Relaxed structures: P42/mnm RuO2(100) on Pm-3n Nb3Sn(110)

3 cells of RuO2(100) on 1 of Nb3Sn(110), with [01-1] along [001]; the film is strained by −1.8% and −3.3% in the plane and +3.3% along its normal. The learned potential PET-MAD placed the film on the substrate, for up to three pairs of terminations. DFT then relaxed up to 6 Å on each side of the interface, with the rest of the substrate held and the rest of the film rigid, and the same atoms of each slab alone.

The interface (24 Nb, 36 O, 18 Ru and 8 Sn atoms), relaxed in r2SCAN+rVV10:
86
Lattice="5.2912 0 0 0 7.4828 0 0 0 40.96" pbc="T T F"
Sn 0.001 7.459 6.545
Sn 2.641 3.77 6.551
Nb 5.285 4.586 7.459
Nb 2.645 6.643 7.46
Nb 1.32 1.871 8.402
Nb 3.97 1.873 8.399
Nb 2.643 4.749 9.3
Nb 5.287 6.478 9.295
Sn 2.646 0.012 10.271
Sn 5.289 3.731 10.271
Nb 5.29 0.929 11.151
Nb 2.642 2.816 11.15
Nb 1.323 5.612 12.11
Nb 3.968 5.612 12.11
Nb 2.646 0.935 13.046
Nb 0 2.806 13.046
Sn 0 0 13.981
Sn 2.646 3.741 13.981
Nb 0 4.677 14.916
Nb 2.646 6.548 14.916
Nb 3.957 1.861 15.809
Nb 1.324 1.875 15.876
Nb 2.603 4.647 16.832
Nb 0.053 6.561 16.808
Sn 5.237 3.686 17.649
Sn 2.718 0.041 17.659
Nb 0.175 0.92 18.996
Nb 2.338 2.788 19.046
Nb 1.319 5.689 19.347
Nb 3.929 5.494 19.379
O 3.892 1.875 19.975
O 0.185 4.914 20.829
O 2.592 5.886 21.02
Nb 3.013 0.415 21.115
Nb 4.877 3.106 21.325
Ru 0.749 0.864 21.589
Ru 2.411 3.929 21.614
Ru 4.535 6.218 21.989
O 2.51 1.973 22.347
O 4.084 4.378 22.784
O 5.034 2.077 23.046
O 0.639 6.956 22.972
O 3.225 7.159 23.123
O 1.508 4.478 23.37
Ru 3.48 1.329 24.238
Ru 5.277 3.732 24.316
Ru 1.763 6.233 24.297
O 1.937 0.54 25.133
O 3.68 3.025 25.16
O 0.189 5.475 25.191
O 4.559 0.548 25.612
O 1.074 3.019 25.676
O 2.841 5.511 25.66
Ru 0.859 1.289 26.549
Ru 2.627 3.79 26.574
Ru 4.391 6.295 26.556
O 2.432 2.056 27.48
O 4.196 4.55 27.48
O 0.669 7.044 27.48
O 5.075 2.061 27.946
O 1.548 4.556 27.946
O 3.312 7.05 27.946
Ru 3.521 1.278 28.871
Ru 5.285 3.772 28.871
Ru 1.757 6.266 28.871
O 1.941 0.525 29.751
O 3.704 3.019 29.751
O 0.177 5.513 29.751
O 4.588 0.526 30.302
O 1.061 3.021 30.302
O 2.824 5.515 30.302
Ru 0.891 1.27 31.191
Ru 2.654 3.764 31.191
Ru 4.418 6.258 31.191
O 2.494 2.007 32.058
O 4.258 4.501 32.058
O 0.73 6.995 32.058
O 5.151 1.996 32.658
O 1.624 4.49 32.658
O 3.387 6.984 32.658
Ru 3.474 1.312 33.506
Ru 5.238 3.807 33.506
Ru 1.71 6.301 33.506
O 2.108 0.407 34.44
O 3.872 2.901 34.44
O 0.344 5.396 34.44

The strained slab of P42/mnm RuO2(100) alone (36 O and 18 Ru atoms), relaxed in r2SCAN+rVV10:
54
Lattice="5.2912 0 0 0 7.4828 0 0 0 26.88" pbc="T T F"
O 4.771 0.437 6.696
O 1.244 2.932 6.696
O 3.008 5.426 6.696
Ru 0.823 1.359 7.656
Ru 2.587 3.853 7.656
Ru 4.35 6.347 7.656
O 2.506 2.039 8.498
O 4.27 4.533 8.498
O 0.743 7.027 8.498
O 5.138 2.05 9.106
O 1.611 4.544 9.106
O 3.374 7.038 9.106
Ru 3.531 1.314 9.97
Ru 0.004 3.809 9.97
Ru 1.768 6.303 9.97
O 1.925 0.58 10.847
O 3.689 3.074 10.847
O 0.161 5.569 10.847
O 4.568 0.579 11.408
O 1.04 3.073 11.408
O 2.804 5.567 11.408
Ru 0.86 1.331 12.293
Ru 2.624 3.825 12.293
Ru 4.388 6.319 12.293
O 2.438 2.089 13.203
O 4.201 4.583 13.203
O 0.674 7.077 13.203
O 5.081 2.094 13.669
O 1.553 4.589 13.669
O 3.317 7.083 13.669
Ru 3.526 1.311 14.594
Ru 5.29 3.805 14.594
Ru 1.763 6.299 14.594
O 1.946 0.558 15.473
O 3.71 3.052 15.473
O 0.182 5.546 15.473
O 4.593 0.559 16.025
O 1.066 3.054 16.025
O 2.83 5.548 16.025
Ru 0.896 1.303 16.914
Ru 2.66 3.797 16.914
Ru 4.423 6.291 16.914
O 2.499 2.04 17.781
O 4.263 4.534 17.781
O 0.736 7.028 17.781
O 5.157 2.029 18.381
O 1.629 4.523 18.381
O 3.393 7.017 18.381
Ru 3.479 1.345 19.229
Ru 5.243 3.84 19.229
Ru 1.716 6.334 19.229
O 2.114 0.44 20.163
O 3.877 2.934 20.163
O 0.35 5.429 20.163
